Relaxed structures from a DFT study of the 180° domain wall on (21-30) in wurtzite Al0.704Sc0.296N

They can include metastable forms and reference structures, such as a clean host or a free molecule. Learned potentials proposed many of the starting structures, and made any amorphous part.

The alloy with the wall at one place (Al76N108Sc32), relaxed in r2SCAN+rVV10:
216
Lattice="10.0762 0 -0.0093 0 8.5572 -0.0008 -0.0266 3.0517 28.6861" pbc="T T T"
N 7.653 0.287 0.249
Al 9.635 0.249 0.291
N 2.634 0.07 0.357
Sc 4.748 0.137 0.444
N 0.04 2.035 0.703
Al 7.187 2.065 0.721
Sc 2.17 1.98 0.791
N 5.243 2.067 0.917
N 7.767 5.529 1.337
Al 9.687 5.671 1.341
Al 4.575 5.74 1.601
N 2.68 5.857 1.584
N 0.098 7.507 1.61
Sc 7.269 7.479 1.804
Al 2.057 7.564 1.792
N 5.212 7.438 2.022
Al 9.615 2.698 2.427
N 7.701 2.644 2.473
Al 4.683 2.639 2.608
N 2.827 2.56 2.655
N 0.127 4.47 2.668
Al 7.105 4.463 2.76
Sc 2.182 4.484 2.932
N 5.16 4.476 2.92
N 2.62 8.195 3.564
Al 4.599 8.17 3.639
Sc 9.785 8.251 3.551
N 7.718 8.236 3.688
Al 7.138 1.457 3.884
N 0.251 1.65 3.879
Al 2.142 1.437 3.966
N 5.231 1.423 3.966
N 7.598 5.217 4.436
Sc 9.687 5.152 4.554
Al 4.628 5.176 4.657
N 2.741 5.309 4.718
Al 7.099 6.969 4.948
N 5.18 6.969 5.034
N 0.292 7.037 5.081
Al 2.163 7.046 5.055
N 7.816 2.096 5.512
Al 9.706 2.084 5.611
N 2.713 1.859 5.705
Al 4.603 1.982 5.674
N 0.183 3.813 6.004
Sc 7.097 3.943 6.012
Sc 2.305 3.875 6.111
N 4.957 3.881 6.088
N 7.796 7.349 6.668
Al 9.698 7.571 6.722
N 2.722 7.611 6.802
Al 4.619 7.583 6.754
N 5.241 0.797 6.985
Sc 7.318 0.793 7.025
Al 2.058 0.815 7.133
N 0.074 0.87 7.094
Sc 9.73 4.552 7.816
Al 4.614 4.595 7.898
N 7.641 4.575 7.924
N 2.702 4.599 8.001
Al 7.101 6.375 8.13
N 0.314 6.477 8.056
Al 2.177 6.413 8.181
N 5.17 6.409 8.178
N 2.608 1.496 8.857
Sc 4.702 1.498 8.856
Al 9.675 1.517 8.884
N 7.721 1.559 8.918
N 0.222 3.249 9.3
Al 2.107 3.322 9.271
Al 7.155 3.334 9.252
N 5.256 3.466 9.28
N 7.698 7.116 9.753
N 2.645 7.018 9.94
Sc 9.774 7.017 9.895
Al 4.586 6.986 9.958
Al 7.155 8.856 10.23
Al 2.113 8.83 10.264
N 0.228 8.945 10.269
N 5.247 8.73 10.361
N 2.739 4.009 10.906
N 7.777 3.813 10.95
Al 9.691 3.849 10.968
Al 4.608 3.977 10.98
Sc 7.158 5.754 11.236
Al 2.145 5.75 11.335
N 0.227 5.625 11.38
N 5.066 5.778 11.375
N 7.77 9.519 11.875
N 2.74 9.242 12.001
Al 4.623 9.343 12.043
Al 9.674 9.45 11.953
N 0.224 2.614 12.24
Al 7.088 2.672 12.286
Sc 2.271 2.665 12.389
N 5.102 2.678 12.368
N 7.885 6.355 13.014
Al 9.751 6.37 13.025
N 2.644 6.346 13.129
Al 4.554 6.377 13.131
N 0.126 8.206 13.367
Al 2.095 8.158 13.401
N 5.124 8.17 13.416
Sc 7.269 8.22 13.392
N 7.601 3.236 13.985
Sc 9.714 3.283 14.034
Al 4.661 3.353 14.161
N 2.7 3.38 14.302
N 0.165 5.232 14.416
Al 2.11 5.162 14.535
N 5.145 5.157 14.5
Sc 7.253 5.167 14.522
Al 5.212 8.738 15.214
Al 0.221 8.812 15.231
N 2.165 8.84 15.224
N 7.097 8.629 15.375
N 9.635 1.937 15.536
N 4.811 2.044 15.609
Al 2.821 2.053 15.645
Sc 7.528 2.02 15.658
N 2.193 5.772 16.347
Al 5.237 5.778 16.325
Sc 0.081 5.807 16.367
N 7.206 5.815 16.548
N 4.569 7.525 16.465
Al 2.703 7.582 16.579
N 9.686 7.764 16.695
Al 7.772 7.624 16.758
Sc 0.167 2.644 17.345
N 2.277 2.716 17.33
Al 5.228 2.764 17.391
N 7.121 2.765 17.557
Al 2.788 4.547 17.682
N 4.687 4.557 17.669
N 9.551 4.499 17.79
Al 7.678 4.526 17.855
Sc 5.102 8.252 18.336
N 2.224 8.249 18.358
Al 0.247 8.257 18.437
N 7.161 8.325 18.396
N 9.605 9.937 18.796
Al 2.754 10.1 18.751
Al 7.716 10.064 18.846
N 4.636 10.224 18.781
N 2.267 5.125 19.448
Al 5.207 5.083 19.456
N 7.115 5.026 19.581
Sc 0.182 5.145 19.584
N 4.624 6.841 19.752
Al 2.709 6.975 19.759
Sc 7.709 7.008 19.877
N 9.796 7.13 19.862
N 2.178 10.691 20.439
Al 5.247 10.71 20.499
Sc 0.102 10.625 20.629
N 7.195 10.606 20.636
Al 2.769 3.889 20.843
N 4.683 3.937 20.88
Al 7.675 3.892 20.991
N 9.536 3.958 21.077
N 2.151 7.684 21.465
Al 0.211 7.604 21.642
Sc 5.138 7.567 21.601
N 7.213 7.613 21.793
Al 2.685 9.491 21.818
N 4.561 9.52 21.754
N 9.657 9.302 22.111
Al 7.779 9.395 22.053
N 2.035 4.372 22.533
Al 5.239 4.521 22.619
Al 0.157 4.493 22.715
N 7.158 4.515 22.731
Sc 2.607 6.29 22.982
N 9.735 6.331 23.025
N 4.686 6.246 23.096
Al 7.777 6.332 23.073
N 2.082 10.086 23.53
Sc 5.199 10.036 23.625
Al 0.174 10.023 23.738
N 7.303 10.045 23.779
N 4.512 3.365 23.884
Al 2.637 3.289 23.962
Al 7.819 3.302 24.084
N 9.723 3.29 24.096
Al 5.279 6.927 24.749
N 1.987 6.834 24.837
Al 0.136 6.92 24.807
N 7.234 6.943 24.82
N 4.655 8.66 25.035
Sc 2.578 8.777 25.065
Al 7.832 8.777 25.119
N 9.764 8.776 25.124
Sc 5.178 3.968 25.719
Al 0.213 3.901 25.827
N 2.14 3.898 25.769
N 7.276 3.906 25.802
Al 2.674 5.704 26.137
N 4.553 5.859 26.101
Al 7.79 5.706 26.204
N 9.687 5.697 26.179
Sc 5.253 9.368 26.884
N 7.367 9.385 26.883
Al 0.155 9.456 26.868
N 2.034 9.583 26.854
N 4.586 11.249 27.146
Al 7.8 11.241 27.147
Al 2.677 11.275 27.182
N 9.711 11.257 27.178
N 2.143 6.269 27.845
Al 0.195 6.3 27.89
N 7.249 6.333 27.915
Sc 5.099 6.398 28.004
Al 7.848 8.089 28.216
N 9.837 8.135 28.211
Sc 2.486 8.264 28.335
N 4.618 8.297 28.489

The alloy with the wall at one place (Al76N108Sc32), relaxed in r2SCAN+rVV10:
216
Lattice="10.0762 0 0.0089 0 8.5572 -0.005 0.0252 3.0378 28.6752" pbc="T T T"
Al 4.599 0.277 0.32
Al 9.752 0.19 0.375
N 2.68 0.269 0.356
N 7.854 0.096 0.475
N 0.166 1.938 0.688
Al 2.106 2.056 0.747
N 5.123 2.071 0.694
Sc 7.242 2 0.791
N 2.719 5.822 1.44
Al 4.671 5.789 1.426
Sc 9.77 5.844 1.516
N 5.265 7.579 1.577
N 7.669 5.806 1.723
Al 2.152 7.641 1.769
Al 7.162 7.595 1.814
N 0.28 7.758 1.844
Al 4.616 2.745 2.423
N 2.693 2.692 2.472
Sc 9.765 2.675 2.539
N 7.691 2.808 2.629
Al 2.24 4.55 2.825
N 5.143 4.549 2.805
N 0.396 4.529 2.864
Al 7.088 4.541 2.958
N 2.665 8.21 3.514
Sc 4.739 8.243 3.478
Al 9.691 8.294 3.549
N 7.734 8.403 3.465
Al 2.175 1.468 3.885
N 5.232 1.676 3.86
N 0.309 1.394 3.963
Al 7.136 1.597 3.952
Al 4.617 5.113 4.571
N 2.668 5.176 4.626
N 7.753 4.973 4.671
Sc 9.831 5.121 4.703
N 5.292 6.825 4.838
Al 2.081 7.051 4.909
Sc 7.348 6.971 4.953
N 0.091 7.15 5.021
N 2.701 2.095 5.613
Al 4.644 2.163 5.584
N 7.693 2.092 5.712
Sc 9.769 2.063 5.788
Al 2.209 3.894 6.04
N 5.202 3.944 5.966
Al 7.13 3.886 6.057
N 0.344 3.954 6.256
N 2.663 7.678 6.585
Sc 4.747 7.561 6.656
N 5.318 0.952 6.841
N 7.73 7.629 6.909
Al 9.663 7.596 6.86
Al 2.123 0.879 7.021
Al 7.186 0.892 7.085
N 0.223 9.31 7.273
Al 4.697 4.492 7.718
N 2.808 4.366 7.761
N 7.764 4.525 7.772
Al 9.66 4.525 7.872
Sc 2.178 6.297 8.083
N 5.25 6.24 8.175
N 0.09 6.334 8.203
Al 7.178 6.319 8.196
N 2.663 1.535 8.695
Sc 4.746 1.489 8.717
N 7.71 1.486 8.849
Al 9.632 1.454 8.913
N 5.376 3.381 9.034
Al 2.054 3.266 9.128
N 0.133 3.276 9.212
Al 7.231 3.327 9.169
Al 4.71 6.896 9.866
N 7.755 6.93 9.917
Al 9.626 6.947 9.935
N 2.802 6.83 9.961
N 5.326 8.639 10.097
Al 7.217 8.744 10.203
Sc 2.104 8.775 10.174
N 10.072 8.78 10.307
Sc 4.62 3.98 10.826
N 2.506 3.881 10.895
N 7.785 3.919 10.92
Al 9.696 3.896 10.965
N 5.376 5.817 11.218
N 0.138 5.734 11.308
Al 2.057 5.685 11.275
Al 7.228 5.727 11.289
Sc 4.812 9.4 11.947
N 2.752 9.554 11.918
N 7.629 9.402 12.019
Al 9.574 9.397 12.041
N 5.309 2.76 12.25
N 0.112 2.642 12.318
Al 2.061 2.663 12.277
Al 7.198 2.736 12.288
N 2.681 6.261 12.934
Al 9.679 6.369 13.044
Sc 4.785 6.305 13.108
N 7.712 6.345 13.062
Al 7.156 8.14 13.416
N 0.08 8.168 13.362
Sc 2.23 8.212 13.364
N 5.172 8.229 13.584
N 2.236 3.055 14.149
Al 0.238 3.199 14.132
N 7.299 3.385 14.065
Sc 5.162 3.25 14.222
Al 7.869 5.091 14.52
N 9.876 5.061 14.513
Sc 2.518 5.041 14.585
N 4.619 5.113 14.769
N 7.255 8.624 15.211
Al 0.213 8.758 15.174
N 2.129 8.836 15.313
Al 5.355 8.702 15.382
N 9.777 1.992 15.46
Al 2.816 1.977 15.648
Sc 7.725 2.027 15.56
N 4.761 1.895 15.777
Al 0.197 5.712 16.319
N 7.268 5.664 16.254
Al 5.345 5.685 16.376
N 2.058 5.614 16.513
N 9.72 7.503 16.462
Al 7.824 7.487 16.559
Sc 2.767 7.532 16.725
N 4.866 7.491 16.753
Sc 0.255 2.707 17.339
N 2.346 2.64 17.391
Al 5.283 2.647 17.459
N 7.212 2.715 17.467
N 4.725 4.486 17.738
Al 7.796 4.503 17.693
N 9.676 4.62 17.749
Al 2.818 4.436 17.767
N 7.336 8.259 18.249
Sc 0.115 8.175 18.4
Al 5.403 8.198 18.421
N 2.193 8.295 18.535
Al 2.832 10.026 18.831
N 4.741 9.953 18.81
Al 7.791 10.032 18.778
N 9.678 10.12 18.911
Al 5.31 5.048 19.448
N 7.167 5.024 19.359
N 2.208 4.96 19.484
Al 0.298 5.064 19.476
N 9.747 6.788 19.839
Sc 2.845 6.925 19.897
Sc 7.634 6.941 19.858
N 5.018 6.959 19.888
N 7.147 10.427 20.491
Al 5.279 10.558 20.527
N 2.24 10.587 20.587
Al 0.321 10.659 20.562
N 4.7 3.815 20.761
Al 2.771 3.835 20.896
Sc 7.831 3.806 20.863
N 9.934 3.909 20.943
Sc 0.188 7.575 21.634
N 2.273 7.623 21.731
Al 5.359 7.631 21.708
N 7.278 7.616 21.83
Al 7.782 9.437 21.943
N 9.667 9.532 21.875
Al 2.848 9.409 21.99
N 4.748 9.424 21.971
Al 0.329 4.531 22.69
N 2.315 4.525 22.693
Sc 5.193 4.526 22.665
N 7.265 4.571 22.678
Al 7.844 6.303 23.077
N 9.752 6.26 23.134
Al 2.802 6.404 23.059
N 4.686 6.5 23.065
N 7.226 10.17 23.598
Sc 0.257 10.038 23.73
N 2.342 10.013 23.718
Al 5.299 10.027 23.719
Al 7.828 3.369 24.013
Al 2.821 3.244 24.095
N 9.744 3.41 24.083
N 4.695 3.2 24.178
N 2.191 7.038 24.724
N 7.197 6.81 24.751
Al 0.289 6.921 24.777
Al 5.315 6.94 24.793
Al 2.835 8.788 25.105
N 4.774 8.766 25.12
Sc 7.742 8.753 25.067
N 9.83 8.686 25.232
N 7.205 3.961 25.682
N 2.188 3.738 25.803
Al 0.298 3.862 25.8
Al 5.322 3.883 25.818
N 9.796 5.641 26.061
Al 7.845 5.672 26.075
Sc 2.731 5.705 26.217
N 4.801 5.706 26.177
N 7.073 9.409 26.841
N 2.301 9.348 26.909
Al 0.348 9.4 26.89
Al 5.23 9.414 26.866
Al 2.782 11.181 27.207
N 4.748 11.237 27.196
Sc 7.798 11.233 27.175
N 9.925 11.206 27.197
N 7.328 6.239 27.8
Al 5.346 6.297 27.886
Sc 0.119 6.397 27.92
N 2.258 6.422 28.094
N 9.676 8.349 28.238
N 4.855 8.127 28.287
Al 2.868 8.162 28.319
Sc 7.569 8.214 28.369

The alloy with the wall at one place (Al76N108Sc32), relaxed in r2SCAN+rVV10:
216
Lattice="10.0762 0 0 0 8.5572 0 0.0505 3.0211 28.6769" pbc="T T T"
Al 4.602 0.279 0.322
Al 9.753 0.191 0.365
N 2.682 0.271 0.357
N 7.855 0.097 0.475
N 0.167 1.94 0.687
Al 2.108 2.058 0.748
N 5.126 2.073 0.695
Sc 7.245 2.002 0.791
N 2.722 5.823 1.442
Al 4.674 5.79 1.429
Sc 9.772 5.844 1.508
N 5.266 7.581 1.58
N 7.67 5.807 1.724
Al 2.154 7.643 1.77
Al 7.163 7.596 1.815
N 0.282 7.759 1.843
Al 4.618 2.745 2.427
N 2.696 2.692 2.474
Sc 9.767 2.676 2.53
N 7.693 2.808 2.63
Al 2.243 4.55 2.827
N 5.145 4.55 2.808
N 0.398 4.529 2.864
Al 7.09 4.541 2.96
N 2.668 8.21 3.516
Sc 4.742 8.243 3.483
Al 9.694 8.294 3.54
N 7.736 8.404 3.466
Al 2.179 1.469 3.887
N 5.233 1.677 3.865
N 0.313 1.394 3.961
Al 7.138 1.597 3.954
Al 4.619 5.112 4.578
N 2.671 5.175 4.628
N 7.755 4.971 4.674
Sc 9.833 5.12 4.695
N 5.293 6.826 4.845
Al 2.086 7.05 4.912
Sc 7.349 6.97 4.953
N 0.095 7.149 5.018
N 2.704 2.094 5.616
Al 4.647 2.162 5.592
N 7.694 2.091 5.714
Sc 9.772 2.062 5.777
Al 2.211 3.893 6.043
N 5.204 3.945 5.975
Al 7.133 3.885 6.061
N 0.346 3.952 6.254
N 2.67 7.675 6.589
Sc 4.754 7.56 6.668
Al 9.666 7.593 6.846
N 5.319 0.953 6.853
N 7.73 7.626 6.909
Al 2.129 0.877 7.024
Al 7.188 0.89 7.087
N 0.227 9.307 7.27
Al 4.698 4.492 7.73
N 2.808 4.368 7.765
N 7.768 4.521 7.777
Al 9.667 4.522 7.864
Sc 2.184 6.3 8.09
N 5.251 6.239 8.194
N 0.094 6.334 8.194
Al 7.177 6.316 8.197
N 2.669 1.53 8.698
Sc 4.75 1.488 8.735
N 7.719 1.48 8.849
Al 9.646 1.449 8.894
Al 2.07 3.262 9.135
N 5.374 3.385 9.05
N 0.144 3.267 9.211
Al 7.23 3.319 9.168
Al 4.716 6.892 9.894
N 7.75 6.93 9.915
Al 9.621 6.942 9.915
N 2.816 6.818 9.979
N 5.331 8.636 10.112
Al 7.22 8.742 10.208
Sc 2.131 8.769 10.191
N 0.022 8.773 10.284
N 2.539 3.883 10.904
N 7.775 3.905 10.92
Al 9.683 3.892 10.943
Sc 4.646 3.981 10.862
N 0.104 5.705 11.243
Al 2.034 5.668 11.235
Al 7.252 5.72 11.285
N 5.353 5.835 11.273
N 2.764 9.563 11.914
Sc 4.866 9.368 11.988
N 7.664 9.403 12.005
Al 9.625 9.44 11.977
N 0.138 2.658 12.316
Al 2.086 2.668 12.285
N 5.328 2.735 12.27
Al 7.213 2.721 12.299
N 2.119 6.272 12.995
Al 0.184 6.305 13.065
N 7.489 6.311 13.097
Sc 5.318 6.367 13.241
Al 7.889 8.105 13.446
N 9.854 8.165 13.408
Sc 2.548 8.229 13.455
N 4.636 8.219 13.677
Al 0.257 3.198 14.143
N 7.312 3.377 14.073
N 2.256 3.069 14.16
Sc 5.175 3.253 14.225
N 9.873 5.047 14.515
Al 7.923 5.091 14.496
Sc 2.587 5.063 14.574
N 4.65 5.139 14.738
N 7.202 8.585 15.123
Al 0.217 8.77 15.18
Al 5.314 8.694 15.332
N 2.08 8.871 15.345
N 9.749 1.996 15.448
Sc 7.696 2.009 15.557
Al 2.821 1.995 15.661
N 4.774 1.902 15.785
N 7.272 5.659 16.244
Al 0.204 5.714 16.316
Al 5.35 5.688 16.381
N 9.7 7.504 16.442
N 2.072 5.622 16.498
Al 7.797 7.485 16.536
Sc 2.767 7.546 16.724
N 4.87 7.494 16.751
Sc 0.246 2.708 17.333
N 2.342 2.651 17.398
Al 5.288 2.651 17.463
N 7.215 2.72 17.465
N 4.724 4.489 17.733
Al 7.802 4.509 17.684
N 9.685 4.624 17.739
Al 2.816 4.445 17.765
N 7.333 8.271 18.228
Sc 0.107 8.178 18.389
Al 5.401 8.207 18.412
N 2.189 8.3 18.534
Al 2.828 10.033 18.831
N 4.738 9.959 18.811
Al 7.792 10.038 18.774
N 9.678 10.123 18.901
N 7.169 5.03 19.353
Al 5.311 5.055 19.443
N 2.209 4.971 19.483
Al 0.299 5.071 19.474
N 9.741 6.794 19.824
Sc 7.629 6.95 19.846
Sc 2.848 6.934 19.895
N 5.023 6.966 19.884
N 7.147 10.431 20.488
Al 5.279 10.562 20.526
N 2.24 10.593 20.588
Al 0.321 10.664 20.56
N 4.701 3.821 20.758
Al 2.772 3.842 20.894
Sc 7.831 3.812 20.858
N 9.934 3.914 20.931
Sc 0.186 7.58 21.628
N 2.272 7.628 21.73
Al 5.362 7.635 21.706
N 7.281 7.62 21.825
Al 7.784 9.441 21.941
N 9.667 9.537 21.864
Al 2.848 9.413 21.989
N 4.748 9.428 21.97
Al 0.33 4.535 22.688
N 2.317 4.529 22.691
Sc 5.194 4.53 22.663
N 7.266 4.574 22.675
Al 7.845 6.307 23.073
N 9.753 6.265 23.122
Al 2.802 6.41 23.057
N 4.687 6.505 23.063
N 7.227 10.173 23.596
Sc 0.258 10.041 23.729
N 2.343 10.017 23.718
Al 5.3 10.031 23.719
Al 7.829 3.373 24.011
Al 2.822 3.248 24.094
N 9.745 3.413 24.072
N 4.696 3.204 24.177
N 7.198 6.814 24.748
N 2.192 7.042 24.723
Al 0.29 6.925 24.775
Al 5.317 6.944 24.791
Al 2.837 8.792 25.105
N 4.775 8.77 25.12
Sc 7.744 8.757 25.067
N 9.831 8.689 25.223
N 7.206 3.964 25.68
N 2.189 3.741 25.802
Al 0.299 3.865 25.799
Al 5.324 3.886 25.817
N 9.798 5.645 26.05
Al 7.847 5.676 26.073
Sc 2.733 5.709 26.216
N 4.803 5.709 26.176
N 7.075 9.412 26.841
Al 0.349 9.402 26.89
N 2.303 9.35 26.909
Al 5.232 9.417 26.866
Al 2.784 11.184 27.208
N 4.75 11.24 27.196
Sc 7.798 11.236 27.174
N 9.926 11.208 27.187
N 7.329 6.241 27.799
Al 5.348 6.299 27.887
Sc 0.12 6.399 27.92
N 2.26 6.424 28.094
N 9.678 8.35 28.229
N 4.858 8.13 28.288
Al 2.87 8.164 28.32
Sc 7.571 8.216 28.37

The alloy with the wall at one place (Al76N108Sc32), relaxed in r2SCAN+rVV10:
216
Lattice="10.0762 0 0 0 8.5572 0 0.0505 3.0211 28.6769" pbc="T T T"
Al 4.601 0.278 0.322
Al 9.754 0.191 0.369
N 2.682 0.269 0.359
N 7.856 0.096 0.478
N 0.167 1.94 0.69
Al 2.108 2.057 0.75
N 5.124 2.072 0.696
Sc 7.244 2 0.793
N 2.72 5.822 1.443
Al 4.672 5.79 1.43
Sc 9.771 5.845 1.51
N 5.265 7.58 1.58
N 7.669 5.807 1.724
Al 2.152 7.642 1.773
Al 7.162 7.595 1.817
N 0.281 7.759 1.847
Al 4.616 2.746 2.426
N 2.693 2.692 2.476
Sc 9.765 2.676 2.533
N 7.691 2.808 2.63
N 5.142 4.55 2.808
Al 2.24 4.55 2.83
N 0.395 4.529 2.867
Al 7.087 4.542 2.96
N 2.664 8.21 3.52
Sc 4.738 8.244 3.481
Al 9.69 8.294 3.545
N 7.733 8.404 3.467
Al 2.174 1.469 3.889
N 5.23 1.678 3.863
N 0.308 1.395 3.966
Al 7.135 1.597 3.954
Al 4.614 5.113 4.576
N 2.665 5.176 4.632
N 7.75 4.973 4.673
Sc 9.829 5.121 4.698
N 5.289 6.825 4.84
Al 2.078 7.052 4.916
Sc 7.345 6.971 4.955
N 0.089 7.15 5.026
N 2.698 2.096 5.619
Al 4.641 2.163 5.587
N 7.69 2.093 5.714
Sc 9.767 2.064 5.783
Al 2.206 3.894 6.05
N 5.197 3.945 5.971
Al 7.127 3.887 6.058
N 0.341 3.955 6.26
N 2.657 7.677 6.594
Sc 4.741 7.561 6.657
N 5.314 0.951 6.842
N 7.727 7.629 6.91
Al 9.66 7.595 6.858
Al 2.12 0.881 7.027
Al 7.182 0.891 7.084
N 0.219 9.311 7.284
Al 4.69 4.493 7.725
N 2.801 4.366 7.774
N 7.759 4.526 7.77
Al 9.656 4.525 7.869
Sc 2.172 6.297 8.095
N 5.241 6.243 8.178
N 0.085 6.333 8.213
Al 7.172 6.32 8.196
N 2.665 1.537 8.7
Sc 4.746 1.489 8.719
N 7.7 1.485 8.848
Al 9.623 1.454 8.908
N 5.367 3.385 9.042
Al 2.051 3.264 9.148
N 0.132 3.273 9.216
Al 7.225 3.329 9.165
Al 4.697 6.895 9.869
N 7.744 6.931 9.916
Al 9.617 6.945 9.94
N 2.788 6.826 9.982
N 5.313 8.638 10.106
Al 7.207 8.742 10.205
Sc 2.09 8.778 10.174
N 10.065 8.783 10.3
Sc 4.611 3.97 10.839
N 2.487 3.868 10.93
N 7.791 3.921 10.901
Al 9.705 3.901 10.955
N 5.358 5.812 11.216
N 0.119 5.739 11.33
Al 2.039 5.678 11.293
Al 7.214 5.722 11.277
Sc 4.775 9.403 11.945
N 2.705 9.543 11.93
N 7.64 9.395 12.008
Al 9.58 9.387 12.037
N 5.361 2.747 12.242
Al 7.212 2.723 12.256
N 0.101 2.656 12.367
Al 2.051 2.664 12.365
N 2.683 6.231 12.969
Sc 4.746 6.314 13.094
N 7.662 6.342 13.06
Al 9.609 6.338 13.088
Al 7.144 8.147 13.398
N 0.049 8.152 13.372
Sc 2.19 8.192 13.367
N 5.157 8.243 13.576
N 7.609 3.381 13.992
N 2.763 3.052 14.108
Al 9.555 3.299 14.053
Sc 4.885 3.193 14.165
Sc 2.158 4.96 14.488
N 10.091 5.074 14.469
Al 7.187 5.152 14.495
N 5.238 5.125 14.677
N 7.26 8.585 15.204
Al 0.187 8.804 15.162
N 2.114 8.874 15.3
N 9.688 2.012 15.434
Al 5.368 8.663 15.383
Sc 7.603 2.006 15.596
Al 2.887 1.96 15.662
N 4.873 1.874 15.811
Al 0.187 5.714 16.301
N 7.315 5.693 16.335
N 2.104 5.588 16.448
Al 5.391 5.701 16.437
N 9.763 7.52 16.458
Al 7.869 7.49 16.568
Sc 2.736 7.527 16.695
N 4.837 7.481 16.754
Sc 0.26 2.704 17.288
N 2.367 2.633 17.375
Al 5.31 2.654 17.488
N 7.227 2.737 17.504
Al 2.826 4.434 17.743
N 4.73 4.485 17.735
Al 7.838 4.513 17.715
N 9.717 4.619 17.738
N 7.34 8.277 18.242
Sc 0.132 8.187 18.406
Al 5.403 8.205 18.415
N 2.208 8.291 18.524
Al 2.839 10.026 18.826
N 4.747 9.956 18.821
Al 7.812 10.041 18.788
N 9.698 10.135 18.89
N 7.181 5.03 19.375
N 2.226 4.964 19.468
Al 0.318 5.066 19.472
Al 5.322 5.051 19.452
N 9.757 6.79 19.827
Sc 2.86 6.927 19.889
N 5.032 6.963 19.884
Sc 7.642 6.952 19.854
N 7.159 10.43 20.499
Al 5.291 10.559 20.533
N 2.25 10.589 20.583
Al 0.334 10.665 20.554
N 4.71 3.817 20.76
Al 2.781 3.839 20.888
Sc 7.846 3.81 20.871
N 9.95 3.914 20.933
Sc 0.198 7.575 21.632
N 2.283 7.623 21.726
Al 5.37 7.633 21.708
N 7.288 7.618 21.83
Al 7.794 9.438 21.946
N 9.678 9.534 21.86
Al 2.856 9.41 21.987
N 4.757 9.425 21.974
Al 0.34 4.533 22.69
N 2.326 4.527 22.689
Sc 5.2 4.527 22.666
N 7.272 4.572 22.684
Al 7.852 6.305 23.077
N 9.76 6.262 23.124
Al 2.811 6.407 23.056
N 4.695 6.502 23.065
N 7.236 10.17 23.602
Sc 0.264 10.039 23.728
N 2.348 10.015 23.716
Al 5.307 10.028 23.722
Al 7.835 3.371 24.017
Al 2.828 3.245 24.094
N 9.752 3.411 24.073
N 4.702 3.201 24.179
N 2.198 7.039 24.722
N 7.203 6.812 24.752
Al 0.296 6.922 24.777
Al 5.322 6.942 24.794
Al 2.841 8.79 25.105
N 4.779 8.767 25.122
Sc 7.75 8.754 25.072
N 9.838 8.688 25.223
N 7.21 3.962 25.685
N 2.193 3.739 25.802
Al 0.303 3.863 25.801
Al 5.327 3.884 25.82
N 9.802 5.643 26.053
Al 7.85 5.673 26.077
Sc 2.736 5.707 26.218
N 4.806 5.707 26.177
N 7.077 9.41 26.843
N 2.306 9.348 26.91
Al 0.352 9.401 26.892
Al 5.234 9.416 26.869
Al 2.785 11.183 27.209
N 4.751 11.238 27.198
Sc 7.802 11.234 27.178
N 9.93 11.207 27.19
N 7.331 6.239 27.801
Al 5.349 6.298 27.888
Sc 0.122 6.398 27.922
N 2.261 6.422 28.095
N 9.679 8.35 28.23
N 4.858 8.128 28.289
Al 2.87 8.163 28.321
Sc 7.572 8.214 28.372
